Relaxed point defects in Y2Sn3Te6 (C2/m)

Each is one defect in a periodic cell, named by the atoms that it adds and removes. Nearby atoms may have rearranged, and its site needn't be the most stable one. Unless it was free, the lattice is the bulk crystal's, which may come from another functional.

Te in place of one Y atom (Sn15Te31Y9, charge -3), loosely relaxed in r2SCAN+rVV10:
55
Lattice="-10.1742 0 7.3317 0 13.1874 0 -8.9592 6.5937 -7.373" pbc="T T T"
Te -7.676 6.507 -5.57
Te -7.601 15.415 -5.582
Te -11.43 17.441 -5.564
Te -7.393 11.173 -5.423
Sn -10.229 10.639 -4.105
Sn -6.428 4.456 -3.776
Sn -6.311 8.875 -3.802
Sn -10.18 6.525 -3.674
Sn -6.204 13.214 -3.712
Sn -10.14 15.347 -3.681
Sn -14.009 17.571 -3.731
Sn -14.424 8.953 -3.424
Te -8.924 8.808 -1.878
Te -12.82 10.958 -1.885
Te -16.606 17.529 -1.861
Te -8.915 4.258 -1.773
Te -5.084 10.904 -1.783
Te -8.778 13.133 -1.818
Te -16.522 13.236 -1.812
Te -12.742 15.436 -1.842
Te -12.723 6.526 -1.719
Te -5.003 6.49 -1.681
Te -4.964 15.412 -1.677
Y -11.491 8.814 -0.106
Y -7.638 10.988 -0.058
Y -11.445 4.399 -0.001
Y -3.803 8.72 -0.047
Y -15.277 11.117 -0.022
Y -7.566 15.304 -0.035
Y -15.271 15.383 -0.048
Y -19.097 17.612 -0.022
Y -3.582 4.27 0.054
Te -1.051 2.697 0.628
Te -10.25 6.671 1.636
Te -14.004 8.95 1.601
Te -2.537 6.636 1.745
Te -10.171 10.973 1.731
Te -13.926 13.293 1.656
Te -13.988 4.343 1.757
Te -6.272 4.339 1.788
Te -6.312 8.852 1.765
Te -6.536 13.136 1.785
Te -10.104 15.453 1.773
Te -3.169 1.68 2.083
Sn -8.921 4.394 3.647
Sn -5.052 6.591 3.629
Sn -12.783 6.682 3.58
Sn -8.908 8.857 3.595
Sn -12.64 11.015 3.734
Sn -12.695 15.553 3.745
Sn -9.032 13.23 3.789
Te -11.47 4.708 5.247
Te -11.433 8.831 5.513
Te -11.446 13.05 5.573
Te -7.864 2.354 5.65

Te in place of one Y atom (Sn15Te31Y9, charge -5), loosely relaxed in r2SCAN+rVV10:
55
Lattice="-10.1742 0 7.3317 0 13.1874 0 -8.9592 6.5937 -7.373" pbc="T T T"
Te -10.827 9.214 -5.971
Te -7.749 6.436 -5.557
Te -7.727 15.399 -5.513
Te -7.548 11.24 -5.364
Sn -10.286 6.91 -4.092
Sn -6.446 8.947 -3.791
Sn -6.556 4.396 -3.677
Sn -10.176 11.039 -3.748
Sn -14.048 13.07 -3.659
Sn -6.282 13.24 -3.696
Sn -10.258 15.483 -3.557
Sn -14.147 17.588 -3.566
Te -15.556 8.566 -2.344
Te -9.034 8.867 -1.859
Te -12.76 10.901 -1.95
Te -5.212 10.892 -1.786
Te -16.578 13.165 -1.805
Te -8.968 4.353 -1.698
Te -12.6 6.413 -1.703
Te -5.257 6.636 -1.67
Te -8.834 13.205 -1.706
Te -12.83 15.401 -1.738
Te -16.75 17.436 -1.745
Te -5.06 15.457 -1.604
Y -15.614 10.712 -0.226
Y -3.743 4.525 -0.069
Y -11.593 8.78 -0.039
Y -3.93 8.781 0.008
Y -7.722 10.981 0.018
Y -0.141 10.96 0.049
Y -15.378 15.27 0.013
Y -11.477 4.35 0.109
Y -7.632 15.344 0.059
Te -14.142 8.891 1.615
Te -14.095 13.113 1.635
Te -6.146 4.237 1.797
Te -14.101 4.266 1.774
Te -10.411 6.635 1.77
Te -2.596 6.727 1.762
Te -6.41 8.851 1.833
Te -10.257 10.926 1.765
Te -6.58 13.102 1.805
Te -2.632 10.921 1.888
Te -10.154 15.373 1.879
Sn -4.536 2.009 3.063
Sn -13.002 6.603 3.63
Sn -9.049 8.816 3.587
Sn -12.814 15.441 3.745
Sn -12.723 10.983 3.755
Sn -8.754 3.965 4.059
Sn -9.007 13.599 4.381
Te -11.704 4.647 5.258
Te -11.565 8.758 5.56
Te -11.814 12.944 5.748
Te -9.355 2.534 6.569

Te in place of one Y atom (Sn15Te31Y9, charge -2, atomic moments summing to 0.7 μB), loosely relaxed in r2SCAN+rVV10:
55
Lattice="-10.1742 0 7.3317 0 13.1874 0 -8.9592 6.5937 -7.373" pbc="T T T"
Te -9.891 9.358 -6.671
Te -7.679 6.504 -5.569
Te -7.591 15.412 -5.578
Te -11.437 17.45 -5.575
Te -7.424 11.173 -5.42
Sn -10.227 10.726 -3.98
Sn -6.419 4.45 -3.797
Sn -6.329 8.874 -3.769
Sn -10.189 6.523 -3.688
Sn -6.235 13.239 -3.709
Sn -10.152 15.37 -3.698
Sn -14.009 17.559 -3.728
Sn -14.401 8.935 -3.444
Te -8.948 8.813 -1.869
Te -12.805 10.945 -1.881
Te -16.608 17.535 -1.858
Te -8.908 4.272 -1.798
Te -5.09 10.924 -1.789
Te -8.79 13.13 -1.826
Te -16.514 13.223 -1.814
Te -12.735 15.427 -1.85
Te -12.727 6.536 -1.732
Te -5.007 6.473 -1.672
Te -4.985 15.401 -1.719
Y -3.81 8.72 -0.05
Y -11.5 8.797 -0.079
Y -15.264 15.379 -0.065
Y -11.436 4.409 -0.018
Y -7.64 10.991 -0.043
Y -15.275 11.085 -0.038
Y -7.582 15.316 -0.038
Y -19.097 17.615 -0.029
Y -3.569 4.262 0.064
Te -13.986 4.355 1.734
Te -2.531 6.635 1.733
Te -10.252 6.664 1.658
Te -14.004 8.943 1.658
Te -10.171 10.973 1.74
Te -13.955 13.278 1.676
Te -6.278 4.335 1.78
Te -6.316 8.841 1.758
Te -6.512 13.155 1.767
Te -10.115 15.446 1.763
Te -3.145 1.707 2.013
Sn -8.913 4.374 3.644
Sn -5.061 6.59 3.615
Sn -12.791 6.663 3.602
Sn -8.907 8.864 3.597
Sn -12.722 15.524 3.682
Sn -12.638 11.027 3.756
Sn -9.019 13.221 3.773
Te -11.501 4.627 5.252
Te -11.437 8.816 5.512
Te -7.842 2.335 5.648
Te -11.43 13.097 5.583

Te in place of one Y atom (Sn15Te31Y9, charge -4, atomic moments summing to 0.6 μB), loosely relaxed in r2SCAN+rVV10:
55
Lattice="-10.1742 0 7.3317 0 13.1874 0 -8.9592 6.5937 -7.373" pbc="T T T"
Te -11.023 9.018 -5.82
Te -7.675 6.444 -5.607
Te -7.717 15.401 -5.531
Te -7.603 11.214 -5.338
Sn -10.104 6.683 -3.887
Sn -6.43 8.94 -3.767
Sn -6.507 4.397 -3.731
Sn -10.181 10.978 -3.714
Sn -14.058 13.134 -3.668
Sn -6.322 13.23 -3.683
Sn -10.26 15.455 -3.608
Sn -14.125 17.602 -3.613
Te -15.651 8.429 -2.14
Te -12.81 10.928 -1.906
Te -8.979 4.361 -1.753
Te -12.554 6.485 -1.79
Te -9.005 8.863 -1.808
Te -5.185 10.907 -1.778
Te -16.591 13.171 -1.82
Te -12.831 15.423 -1.769
Te -5.227 6.615 -1.666
Te -8.859 13.214 -1.702
Te -5.072 15.447 -1.613
Y -15.619 10.754 -0.185
Y -3.77 4.482 -0.036
Y -11.578 8.792 -0.025
Y -3.901 8.772 0
Y -7.699 11.021 0.026
Y -0.097 10.968 0.03
Y -15.375 15.281 -0.009
Y -7.639 15.373 0.048
Y -11.483 4.389 0.065
Te -14.14 8.878 1.631
Te -14.135 13.108 1.627
Te -14.086 4.289 1.742
Te -6.24 4.316 1.803
Te -10.399 6.629 1.769
Te -2.596 6.689 1.758
Te -6.387 8.874 1.823
Te -10.248 10.948 1.771
Te -6.522 13.167 1.797
Te -10.178 15.399 1.84
Te -2.595 10.936 1.863
Sn -4.628 2.223 3.223
Sn -12.98 6.615 3.644
Sn -9.036 8.816 3.584
Sn -12.731 10.975 3.727
Sn -12.835 15.454 3.728
Sn -8.821 3.994 4.054
Sn -9.035 13.447 4.152
Te -11.719 4.619 5.291
Te -11.549 8.762 5.546
Te -7.769 10.855 5.58
Te -11.705 12.966 5.666
Te -9.341 2.579 6.557

Y in place of one Te atom (Sn15Te29Y11, charge +1, atomic moments summing to 1.2 μB), relaxed in r2SCAN+rVV10:
55
Lattice="-10.1742 0 7.3317 0 13.1874 0 -8.9592 6.5937 -7.373" pbc="T T T"
Y -9.087 8.83 -7.269
Y -9.075 17.533 -7.265
Sn -7.843 6.595 -5.462
Te -7.738 10.964 -5.501
Te -7.726 15.407 -5.508
Sn -6.663 4.42 -3.715
Sn -6.663 8.727 -3.746
Sn -14.087 13.185 -3.661
Sn -10.305 10.849 -3.63
Sn -10.306 15.502 -3.634
Sn -6.476 13.167 -3.535
Te -9.038 4.368 -1.754
Te -9.03 8.791 -1.76
Te -12.875 10.926 -1.766
Te -12.854 15.429 -1.769
Te -5.23 15.473 -1.753
Te -12.843 6.57 -1.691
Te -5.137 6.579 -1.68
Te -16.697 8.775 -1.716
Te -5.212 10.947 -1.725
Te -16.629 13.167 -1.705
Te -8.982 13.155 -1.687
Te -16.691 17.562 -1.729
Y -11.516 4.403 -0.015
Y -15.37 6.593 0.023
Y -11.52 8.778 -0.032
Y -15.377 11.05 0.043
Y -7.742 10.98 0
Y -15.379 15.324 0.022
Y -7.765 15.365 -0.001
Y -3.889 4.415 0.101
Y -3.894 8.806 0.076
Te -2.611 2.208 1.84
Te -14.102 4.401 1.803
Te -6.439 4.369 1.832
Te -10.268 6.609 1.782
Te -2.669 6.619 1.786
Te -14.091 8.814 1.8
Te -6.416 8.833 1.847
Te -10.282 10.939 1.819
Te -14.137 13.208 1.785
Te -6.52 13.208 1.78
Te -10.279 15.444 1.839
Te -2.595 10.974 1.854
Sn -5.109 2.267 3.614
Sn -9.031 4.424 3.59
Sn -9.037 8.79 3.571
Sn -5.09 10.922 3.629
Sn -8.983 13.197 3.586
Sn -12.896 6.588 3.871
Sn -12.837 11.02 3.885
Sn -12.833 15.368 3.883
Te -11.541 4.358 5.602
Te -11.544 8.823 5.586
Te -11.538 13.183 5.678

Y in place of one Te atom (Sn15Te29Y11, charge +3), relaxed in r2SCAN+rVV10:
55
Lattice="-10.1742 0 7.3317 0 13.1874 0 -8.9592 6.5937 -7.373" pbc="T T T"
Te -7.693 6.653 -5.696
Te -7.713 10.954 -5.558
Te -7.662 15.44 -5.63
Sn -10.297 15.377 -3.945
Sn -6.367 4.275 -3.815
Sn -10.017 6.875 -3.772
Sn -6.403 13.181 -3.672
Sn -13.983 8.775 -3.562
Sn -6.909 8.883 -3.553
Sn -10.065 10.679 -3.628
Sn -14.009 13.219 -3.639
Sn -13.972 17.636 -3.622
Te -5.231 10.896 -1.884
Te -12.764 15.446 -1.857
Te -8.919 4.44 -1.842
Te -12.76 6.603 -1.816
Te -5.046 6.591 -1.783
Te -12.782 10.975 -1.832
Te -16.553 13.175 -1.785
Te -8.921 13.177 -1.787
Te -5.112 15.444 -1.844
Y -11.483 4.389 -0.06
Y -15.317 15.372 -0.074
Y -7.659 15.355 -0.087
Y -3.776 4.393 -0.025
Y -7.556 6.513 -0.04
Y -11.686 8.841 0.011
Y -3.793 8.849 -0.035
Y -15.335 11.048 -0.031
Y -7.594 11.189 0.013
Te -10.175 6.687 1.547
Te -6.432 8.804 1.649
Te -13.998 4.385 1.704
Te -6.365 4.407 1.735
Te -2.599 6.644 1.729
Te -10.179 10.936 1.681
Te -14.083 13.224 1.677
Te -6.395 13.27 1.717
Te -10.161 15.476 1.737
Te -2.543 2.229 1.783
Te -14.067 8.831 1.761
Te -2.549 11.006 1.759
Sn -12.762 6.653 3.571
Sn -12.795 10.95 3.58
Sn -8.975 13.209 3.623
Sn -12.749 15.427 3.602
Sn -8.933 4.308 3.734
Sn -8.945 8.936 3.702
Te -7.677 2.242 5.524
Te -11.497 4.373 5.507
Te -11.486 8.85 5.495
Te -7.674 10.978 5.506
Te -11.453 13.183 5.556
Y -10.219 2.178 7.277
Y -10.205 11.038 7.305

Y in place of one Te atom (Sn15Te29Y11, charge +5), relaxed in r2SCAN+rVV10:
55
Lattice="-10.1742 0 7.3317 0 13.1874 0 -8.9592 6.5937 -7.373" pbc="T T T"
Te -7.68 10.898 -5.523
Te -7.658 15.454 -5.522
Sn -10.264 10.974 -3.673
Sn -6.473 13.181 -3.696
Sn -10.26 15.382 -3.672
Sn -6.523 4.433 -3.627
Sn -10.126 6.607 -3.623
Sn -6.479 8.783 -3.586
Sn -14.05 13.181 -3.632
Te -5.233 10.821 -1.882
Te -5.255 15.579 -1.92
Te -8.995 4.349 -1.77
Te -12.517 6.572 -1.828
Te -8.966 8.823 -1.759
Te -12.818 10.935 -1.802
Te -12.793 15.421 -1.8
Te -5.071 6.578 -1.699
Te -16.59 13.166 -1.741
Te -8.945 13.161 -1.738
Te -16.621 17.627 -1.665
Te -16.633 8.708 -1.648
Y -15.011 6.591 -0.165
Y -0.154 2.437 -0.052
Y -11.427 4.31 0.034
Y -11.429 8.876 0.008
Y -0.125 10.762 -0.026
Y -7.683 11.043 0.017
Y -15.321 11.058 0.006
Y -15.313 15.308 -0.007
Y -7.695 15.336 -0.005
Y -3.861 4.448 0.062
Y -3.866 8.751 0.054
Te -14.01 8.792 1.745
Te -6.398 13.216 1.72
Te -2.557 2.206 1.802
Te -14.022 4.429 1.753
Te -6.398 4.39 1.797
Te -10.213 6.612 1.77
Te -2.588 6.608 1.77
Te -6.381 8.822 1.804
Te -10.209 10.987 1.828
Te -2.541 10.965 1.811
Te -14.078 13.197 1.763
Te -10.198 15.392 1.833
Sn -5.11 2.349 3.574
Sn -8.966 4.453 3.557
Sn -8.967 8.762 3.554
Sn -5.075 10.833 3.592
Sn -8.859 13.196 3.584
Sn -12.823 6.6 3.732
Sn -12.689 11.047 3.813
Sn -12.712 15.305 3.793
Te -11.549 4.407 5.507
Te -11.519 8.779 5.535
Te -11.408 13.181 5.726

Y in place of one Te atom (Sn15Te29Y11, charge -1), relaxed in r2SCAN+rVV10:
55
Lattice="-10.1742 0 7.3317 0 13.1874 0 -8.9592 6.5937 -7.373" pbc="T T T"
Y -9.027 8.739 -7.213
Y -9.032 17.646 -7.199
Sn -7.816 6.604 -5.527
Te -7.765 10.986 -5.54
Te -7.75 15.409 -5.544
Sn -6.696 4.539 -3.83
Sn -6.696 8.655 -3.841
Sn -14.075 13.184 -3.676
Sn -10.291 10.841 -3.645
Sn -10.293 15.525 -3.643
Sn -6.465 13.194 -3.506
Te -16.684 8.797 -1.752
Te -12.885 10.931 -1.766
Te -12.861 15.424 -1.766
Te -9.035 4.345 -1.739
Te -12.854 6.572 -1.701
Te -5.139 6.58 -1.685
Te -9.032 8.827 -1.741
Te -5.192 10.982 -1.683
Te -16.618 13.171 -1.715
Te -8.972 13.156 -1.668
Te -16.693 17.551 -1.744
Te -5.16 15.353 -1.649
Y -11.524 4.416 -0.028
Y -11.532 8.769 -0.043
Y -15.39 11.043 0.046
Y -7.727 10.977 0.007
Y -15.392 15.332 0.028
Y -7.731 15.361 -0.009
Y -3.889 4.391 0.069
Y -15.424 6.591 0.076
Y -3.897 8.819 0.059
Te -14.07 4.383 1.796
Te -6.44 4.374 1.826
Te -10.277 6.613 1.771
Te -2.688 6.615 1.773
Te -14.072 8.829 1.793
Te -10.282 10.94 1.819
Te -14.148 13.207 1.773
Te -6.535 13.203 1.812
Te -10.267 15.449 1.83
Te -2.614 2.234 1.857
Te -6.427 8.824 1.85
Te -2.623 10.96 1.872
Sn -5.101 2.262 3.607
Sn -9.035 4.412 3.585
Sn -9.05 8.798 3.584
Sn -5.095 10.926 3.633
Sn -9.011 13.2 3.615
Sn -12.882 6.581 3.914
Sn -12.856 10.993 3.909
Sn -12.868 15.362 3.906
Te -11.538 4.323 5.599
Te -11.535 8.837 5.611
Te -11.537 13.167 5.648

Y in place of one Te atom (Sn15Te29Y11, charge -3), loosely relaxed in r2SCAN+rVV10:
55
Lattice="-10.1742 0 7.3317 0 13.1874 0 -8.9592 6.5937 -7.373" pbc="T T T"
Te -7.679 11.075 -5.716
Te -7.655 15.485 -5.71
Te -8.054 6.635 -5.537
Sn -10.312 15.404 -3.986
Sn -6.453 4.412 -3.912
Sn -13.981 13.116 -3.751
Sn -13.306 8.67 -3.73
Sn -6.844 8.936 -3.719
Sn -6.514 13.134 -3.726
Sn -13.95 17.75 -3.582
Sn -10.962 6.904 -2.997
Te -5.124 6.686 -1.9
Sn -9.098 8.896 -1.892
Te -5.241 10.946 -1.905
Te -12.803 11.029 -1.909
Te -8.903 13.232 -1.851
Te -12.719 15.453 -1.881
Te -5.135 15.5 -1.95
Te -8.745 4.239 -1.791
Te -16.523 13.235 -1.847
Te -13.38 6.559 -1.177
Y -11.413 4.548 -0.273
Y -7.733 6.727 -0.181
Y -11.519 8.923 -0.158
Y -7.773 10.989 -0.162
Y -3.849 4.483 -0.144
Y -3.86 8.857 -0.075
Y -15.301 11.056 -0.096
Y -7.579 15.264 -0.055
Y -15.276 15.395 -0.121
Y -0.068 11.106 -0.016
Te -2.495 2.473 1.434
Te -6.407 4.517 1.635
Te -10.252 6.687 1.623
Te -2.599 6.69 1.626
Te -14.052 13.264 1.611
Te -13.934 4.297 1.728
Te -6.406 8.861 1.709
Te -13.977 8.974 1.74
Te -2.624 10.977 1.656
Te -6.389 13.113 1.671
Te -10.127 15.518 1.69
Te -10.211 11.022 1.762
Sn -12.778 6.663 3.515
Sn -8.871 13.325 3.545
Sn -8.945 8.969 3.646
Sn -12.812 11.024 3.582
Sn -12.773 15.421 3.619
Sn -8.878 4.329 3.651
Te -11.495 4.432 5.386
Te -7.657 2.311 5.457
Te -11.512 8.892 5.463
Te -7.685 10.974 5.497
Te -11.334 13.229 5.507
Y -10.156 2.26 7.28

Y in place of one Te atom (Sn15Te29Y11, charge +2, atomic moments summing to 0.5 μB), relaxed in r2SCAN+rVV10:
55
Lattice="-10.1742 0 7.3317 0 13.1874 0 -8.9592 6.5937 -7.373" pbc="T T T"
Y -9.085 17.501 -7.276
Sn -7.814 6.585 -5.481
Te -7.712 10.925 -5.469
Te -7.711 15.415 -5.49
Sn -6.671 4.399 -3.714
Sn -6.658 8.702 -3.733
Sn -14.093 13.183 -3.654
Sn -10.317 10.838 -3.62
Sn -10.318 15.499 -3.624
Sn -6.479 13.153 -3.542
Te -9.026 4.371 -1.759
Te -9.027 8.772 -1.769
Te -12.869 10.925 -1.761
Te -5.227 10.916 -1.752
Te -12.85 15.43 -1.771
Te -5.269 15.554 -1.808
Te -12.809 6.571 -1.708
Te -5.147 6.578 -1.677
Te -16.712 8.774 -1.696
Te -8.982 13.146 -1.699
Te -16.638 13.161 -1.687
Te -16.692 17.562 -1.728
Y -11.506 4.403 -0.016
Y -15.326 6.597 -0.017
Y -11.508 8.775 -0.029
Y -15.36 11.049 0.045
Y -7.752 10.976 -0.002
Y -15.366 15.327 0.015
Y -7.786 15.364 0.005
Y -0.157 2.268 0.091
Y -3.899 4.427 0.125
Y -3.896 8.801 0.088
Te -2.636 2.201 1.827
Te -14.104 4.407 1.805
Te -6.456 4.376 1.833
Te -10.272 6.606 1.794
Te -2.66 6.619 1.792
Te -14.08 8.814 1.809
Te -6.419 8.827 1.844
Te -10.278 10.938 1.829
Te -14.129 13.216 1.795
Te -6.513 13.211 1.767
Te -10.285 15.441 1.843
Te -2.597 10.968 1.851
Sn -5.122 2.275 3.617
Sn -9.029 4.428 3.596
Sn -9.027 8.784 3.571
Sn -5.096 10.919 3.624
Sn -8.968 13.196 3.584
Sn -12.904 6.593 3.861
Sn -12.83 11.039 3.877
Sn -12.813 15.387 3.874
Te -11.545 4.385 5.621
Te -11.555 8.829 5.575
Te -11.548 13.2 5.715

Y in place of one Te atom (Sn15Te29Y11, charge +4, atomic moments summing to 0.5 μB), relaxed in r2SCAN+rVV10:
55
Lattice="-10.1742 0 7.3317 0 13.1874 0 -8.9592 6.5937 -7.373" pbc="T T T"
Te -7.691 10.885 -5.519
Te -7.675 15.481 -5.515
Sn -9.821 6.609 -4.165
Sn -6.464 13.185 -3.684
Sn -6.531 4.421 -3.614
Sn -6.502 8.774 -3.602
Sn -10.259 10.939 -3.639
Sn -14.051 13.183 -3.644
Sn -10.252 15.411 -3.627
Te -5.227 10.822 -1.886
Te -5.23 15.55 -1.887
Te -9.01 4.393 -1.792
Te -12.594 6.576 -1.786
Te -8.986 8.775 -1.801
Te -12.826 10.928 -1.793
Te -12.811 15.431 -1.788
Te -5.058 6.574 -1.675
Te -16.649 8.714 -1.658
Te -16.591 13.169 -1.724
Te -8.953 13.153 -1.741
Te -16.639 17.628 -1.672
Y -15.054 6.596 -0.125
Y -0.134 2.307 0.006
Y -11.452 4.363 0.012
Y -11.446 8.821 -0.013
Y -0.109 10.885 0.025
Y -15.33 11.049 0.02
Y -7.692 10.998 -0.017
Y -15.33 15.325 0.007
Y -7.71 15.368 -0.034
Y -3.85 4.441 0.072
Y -3.852 8.764 0.056
Te -6.44 13.211 1.706
Te -2.582 2.166 1.813
Te -14.032 4.433 1.784
Te -6.387 4.362 1.817
Te -10.197 6.611 1.788
Te -2.599 6.611 1.783
Te -14.004 8.797 1.767
Te -6.359 8.848 1.822
Te -10.21 10.962 1.805
Te -2.557 10.984 1.837
Te -14.085 13.204 1.763
Te -10.203 15.425 1.816
Sn -8.882 13.199 3.54
Sn -5.109 2.299 3.626
Sn -8.964 4.446 3.576
Sn -8.965 8.771 3.564
Sn -5.074 10.894 3.642
Sn -12.801 6.594 3.793
Sn -12.692 11.03 3.81
Sn -12.719 15.336 3.802
Te -11.511 4.365 5.571
Te -11.488 8.829 5.579
Te -11.465 13.186 5.679

Y in place of one Te atom (Sn15Te29Y11, charge -2, atomic moments summing to 0.5 μB), relaxed in r2SCAN+rVV10:
55
Lattice="-10.1742 0 7.3317 0 13.1874 0 -8.9592 6.5937 -7.373" pbc="T T T"
Y -9.014 8.734 -7.223
Y -9.015 17.647 -7.212
Sn -7.831 6.602 -5.518
Te -7.767 10.998 -5.541
Te -7.751 15.399 -5.542
Sn -6.695 8.647 -3.854
Sn -6.694 4.547 -3.84
Sn -10.286 10.84 -3.642
Sn -14.093 13.185 -3.649
Sn -10.291 15.527 -3.644
Sn -6.438 13.19 -3.521
Te -16.69 8.778 -1.775
Te -12.884 10.931 -1.767
Te -12.859 15.421 -1.766
Te -16.692 17.558 -1.762
Te -9.043 4.344 -1.735
Te -12.86 6.573 -1.713
Te -5.13 6.582 -1.689
Te -9.04 8.825 -1.734
Te -5.188 10.984 -1.678
Te -16.628 13.18 -1.731
Te -8.968 13.158 -1.669
Te -5.154 15.344 -1.637
Y -11.537 4.433 -0.014
Y -11.548 8.752 -0.027
Y -15.394 11.027 0.037
Y -7.732 10.978 0.009
Y -15.385 15.349 0.032
Y -7.737 15.361 -0.004
Y -3.889 4.395 0.067
Y -15.421 6.593 0.077
Y -3.889 8.816 0.056
Te -14.058 4.394 1.816
Te -6.446 4.383 1.822
Te -10.276 6.61 1.788
Te -2.691 6.615 1.776
Te -14.065 8.822 1.813
Te -6.429 8.816 1.84
Te -10.284 10.941 1.815
Te -14.142 13.197 1.789
Te -6.541 13.2 1.814
Te -10.266 15.458 1.836
Te -2.608 2.239 1.855
Te -2.616 10.959 1.867
Sn -5.114 2.27 3.611
Sn -9.024 4.42 3.629
Sn -9.044 8.802 3.605
Sn -5.108 10.919 3.636
Sn -9.034 13.207 3.612
Sn -12.863 6.582 3.891
Sn -12.854 10.993 3.885
Sn -12.875 15.357 3.875
Te -11.54 4.318 5.599
Te -11.531 8.835 5.611
Te -11.535 13.167 5.643

Y in place of one Te atom (Sn15Te29Y11, charge -4, atomic moments summing to 0.6 μB), relaxed in r2SCAN+rVV10:
55
Lattice="-10.1742 0 7.3317 0 13.1874 0 -8.9592 6.5937 -7.373" pbc="T T T"
Te -7.648 11.067 -5.714
Te -7.627 15.453 -5.721
Te -7.871 6.624 -5.633
Sn -10.301 15.403 -4.028
Sn -6.465 4.391 -3.893
Sn -13.43 8.616 -3.678
Sn -6.791 8.915 -3.722
Sn -6.492 13.125 -3.741
Sn -13.457 18.167 -3.496
Sn -11.214 6.863 -2.641
Sn -9.056 8.828 -1.962
Te -5.105 6.627 -1.884
Te -5.222 10.949 -1.909
Te -12.813 10.991 -1.934
Te -16.529 13.224 -1.867
Te -8.901 13.207 -1.902
Te -12.729 15.549 -1.942
Te -5.134 15.471 -1.908
Te -8.825 4.265 -1.835
Te -13.738 6.65 -0.855
Y -11.535 4.661 -0.284
Y -7.735 6.703 -0.188
Y -11.569 8.816 -0.203
Y -7.795 10.95 -0.192
Y -15.269 15.406 -0.168
Y -3.842 4.415 -0.096
Y -3.849 8.837 -0.11
Y -15.293 11.054 -0.116
Y -7.637 15.28 -0.097
Te -2.516 10.934 1.544
Te -2.45 2.515 1.625
Te -6.424 4.482 1.639
Te -10.252 6.682 1.637
Te -2.602 6.681 1.605
Te -6.4 8.817 1.643
Te -6.442 13.119 1.605
Te -14.021 13.266 1.553
Te -10.215 11.005 1.717
Te -10.17 15.535 1.662
Te -13.959 4.226 1.786
Te -13.952 9.053 1.808
Sn -12.775 6.692 3.505
Sn -8.85 13.293 3.498
Sn -8.922 4.319 3.638
Sn -5.039 6.559 3.606
Sn -8.898 8.985 3.596
Sn -12.79 11.08 3.606
Sn -12.767 15.375 3.618
Te -11.526 4.39 5.407
Te -11.5 8.893 5.411
Te -7.655 10.959 5.422
Te -7.717 2.327 5.451
Te -11.315 13.234 5.548
Y -10.179 2.248 7.32
Y -10.126 11.096 7.255

Sn in place of one Te atom (Sn16Te29Y10, charge -2), relaxed in r2SCAN+rVV10:
55
Lattice="-10.1742 0 7.3317 0 13.1874 0 -8.9592 6.5937 -7.373" pbc="T T T"
Y -8.967 8.777 -7.365
Y -8.968 17.62 -7.362
Te -7.747 6.617 -5.649
Te -7.678 10.975 -5.61
Te -7.644 15.448 -5.598
Sn -10.25 15.443 -3.787
Sn -6.422 4.391 -3.695
Sn -6.418 13.151 -3.713
Sn -13.996 17.536 -3.734
Sn -10.165 6.802 -3.469
Sn -6.602 8.876 -3.525
Sn -10.101 10.746 -3.462
Te -8.982 4.291 -1.827
Te -5.057 6.551 -1.766
Te -16.607 8.837 -1.844
Te -12.811 10.949 -1.844
Te -5.139 10.962 -1.828
Te -16.524 13.152 -1.773
Te -8.883 13.179 -1.764
Te -12.773 15.418 -1.837
Te -5.134 15.436 -1.828
Te -12.753 6.573 -1.724
Sn -8.874 8.717 -1.716
Y -11.444 8.798 -0.081
Y -7.668 10.972 -0.068
Y -15.318 15.359 -0.068
Y -11.469 4.414 -0.025
Y -3.812 4.419 -0.007
Y -3.844 8.776 -0.029
Y -15.292 10.98 -0.013
Y -7.651 15.344 -0.041
Te -14.012 4.347 1.75
Te -10.247 6.602 1.706
Te -2.613 6.633 1.681
Te -13.936 8.862 1.747
Te -2.549 10.922 1.737
Te -14.074 13.219 1.683
Te -6.426 13.21 1.72
Te -2.515 2.265 1.778
Te -6.359 4.355 1.763
Te -6.331 8.852 1.793
Te -10.16 10.966 1.789
Te -10.16 15.441 1.779
Sn -5.071 2.249 3.615
Sn -12.769 6.631 3.602
Sn -5.042 6.581 3.612
Sn -8.918 8.847 3.631
Sn -12.749 10.915 3.624
Sn -8.91 13.18 3.65
Sn -12.754 15.436 3.642
Sn -8.911 4.357 3.667
Te -11.492 4.34 5.506
Te -11.474 8.833 5.51
Te -7.665 10.935 5.524
Te -11.399 13.175 5.583
